Relaxed surfaces of SnAg2STe2 (Cc)

Miller indices refer to the conventional cell with roughly a = 7.6 Å, b = 13.2 Å, c = 7.7 Å, beta = 109.5°. A slab's termination, or an adsorbate's site, needn't be the most stable one. Unless it was free, the lattice is the bulk crystal's, which may come from another functional.

A (110) slab (8 Ag, 4 S, 4 Sn and 8 Te atoms), relaxed in r2SCAN with the first 10 atoms held:
24
Lattice="7.64 0 0 1.1864 7.5841 0 0 0 26.3262" pbc="T T F"
Ag 7.696 1.534 11.161
S 2.5 2.184 11.321
Ag 2.613 4.638 11.908
S 4.903 5.693 12.3
Ag 3.759 0.574 12.849
Te 6.205 1.746 13.478
Ag 6.146 4.466 14.136
Te 1.205 5.242 14.421
Sn 7.499 0.323 15.422
Te 2.566 1.144 15.479
Te 2.098 3.21 7.145
Te 4.938 6.987 8.176
Ag 2.618 5.512 8.445
Sn 3.52 2.082 9.11
Te 6.261 2.896 9.159
Sn 6.137 5.494 10.206
Te 1.062 6.425 10.506
Sn 2.441 3.781 16.536
Te 5.082 4.542 16.776
Ag 5.391 7.211 16.991
S 6.459 0.439 17.666
Ag 6.893 2.93 17.993
Ag 8.362 5.896 18.417
S 1.469 3.682 18.763

A (010) slab (8 Ag, 4 S, 4 Sn and 8 Te atoms), relaxed in r2SCAN:
24
Lattice="7.5004 0 0 2.4171 7.2859 0 0 0 25.717" pbc="T T F"
Te 3.863 2.76 6.928
S 8.427 6.277 7.166
Sn 4.167 0.255 7.953
Ag 1.608 3.915 7.978
Ag 7.085 0.263 9.022
Ag 4.277 3.776 9.48
Te 7.063 2.934 9.561
Te 4.61 6.565 9.569
Te 8.445 6.374 11.648
S 3.444 2.865 11.733
Sn 8.623 3.524 11.749
Ag 3.345 0.286 11.948
Ag 4.554 3.929 13.769
S 4.653 6.508 13.984
Sn 9.832 7.167 13.968
Te 7.236 2.731 14.069
Te 3.401 2.922 16.148
Ag 3.069 0.133 16.237
Te 8.271 6.577 16.156
Ag 8.293 3.906 16.695
Ag 0.399 0.272 17.739
Sn 5.375 3.898 17.764
S 7.218 2.634 18.551
Te 5.071 6.403 18.789

A (110) slab (8 Ag, 4 S, 4 Sn and 8 Te atoms), relaxed in r2SCAN with the first 10 atoms held:
24
Lattice="7.64 0 0 1.1864 7.5841 0 0 0 26.4072" pbc="T T F"
Sn 2.459 3.801 10.859
Te 5.065 4.614 11.026
Ag 5.201 7.304 11.79
S 6.458 0.37 11.95
Ag 6.572 2.824 12.537
S 1.221 3.879 12.93
Ag 1.263 6.344 13.478
Te 3.71 7.516 14.107
Ag 2.465 2.652 14.765
Te 5.164 3.427 15.05
Te 6.73 1.453 7.3
Ag 4.292 1.509 8.23
Te 1.177 5.138 8.731
Ag 6.383 3.62 8.918
Sn 7.355 0.175 9.712
Te 2.418 1.11 10.019
Sn 5.028 6.066 16.049
Te 7.671 7.007 16.012
Sn 6.384 2.062 17.251
Ag 1.721 5.335 17.349
Te 1.422 2.647 17.399
S 3.967 6.012 18.166
Ag 3.354 0.77 18.478
S 5.129 2.223 19.187

A (021) slab (12 Ag, 6 S, 6 Sn and 12 Te atoms), relaxed in r2SCAN with the first 12 atoms held:
36
Lattice="7.5004 0 0 -1.3331 9.8687 0 0 0 28.3718" pbc="T T F"
Te 6.036 7.624 12.114
Ag 2.351 4.171 12.514
Te 4.97 3.388 12.912
Sn 0.015 9.751 13.25
S 2.336 9.195 13.604
Sn 6.307 5.508 14.006
S 1.128 5.105 14.528
Ag 4.893 1.248 14.715
Ag 2.178 7.307 15.274
Te 0.012 0.781 15.46
Te 4.827 6.447 16.227
Ag 0.97 3.272 16.258
Te 2.531 3.049 7.221
Te -0.016 8.754 7.635
S 6.205 4.751 8.55
Ag 5.205 9.546 8.69
Sn 2.506 0.939 9.014
Sn 3.902 4.649 8.98
Ag -0.407 6.865 9.644
S 4.753 0.681 9.913
Ag 5.946 2.974 10.334
Te 2.279 6.181 10.476
Te 1.052 1.923 11.235
Ag 3.433 8.498 11.428
Te 3.61 2.295 16.942
Ag 5.956 8.698 17.562
Te 1.125 7.981 17.765
Sn 5.134 4.328 18.156
S -0.023 3.9 18.498
Sn 3.614 0.299 19.043
Ag 1.711 5.705 19.135
S 4.676 9.812 19.411
Ag 0.287 1.759 19.718
Ag 4.45 7.48 19.918
Te 3.94 4.973 20.529
Te 2.36 1.05 21.266

A (130) slab (12 Ag, 6 S, 6 Sn and 12 Te atoms), relaxed in r2SCAN with the first 16 atoms held:
36
Lattice="7.6764 0 0 -3.5425 12.583 0 0 0 25.9529" pbc="T T F"
S 6.383 1.007 10.916
Te 5.365 5.171 10.966
Te 4.161 9.448 11.104
Ag 1.148 1.575 11.221
Sn 0.298 6.164 11.549
Ag -0.837 10.073 11.625
Te 1.527 3.985 12.869
S 0.183 8.147 12.918
Te -0.858 12.534 12.882
Ag 5.362 0.694 13.214
Ag 2.625 8.672 13.294
Sn 4.136 4.945 13.503
S 4.021 7.048 14.681
Te 3.004 11.212 14.732
Te 5.341 2.906 14.87
Ag -1.214 7.616 14.987
Te 4.164 11.862 7.225
Sn 2.76 0.206 7.367
Ag 1.78 4.221 8.814
Te 1.022 6.703 8.954
Te 0.286 10.677 9.135
S 2.492 2.016 9.155
Sn 2.903 11.479 9.618
Ag 3.488 7.051 10.05
Ag 4.647 2.484 10.101
Ag 0.153 4.401 15.331
Sn -2.125 12.398 15.284
Ag 1.926 6.65 15.844
S 1.322 1.9 16.55
Te -1.301 10.115 16.636
Ag 3.864 1.606 16.882
Sn 1.397 10.68 17.046
Te -0.212 6.339 17.369
Ag 7.052 1.045 17.648
Te 1.906 8.152 18.273
S 5.049 0.054 18.475
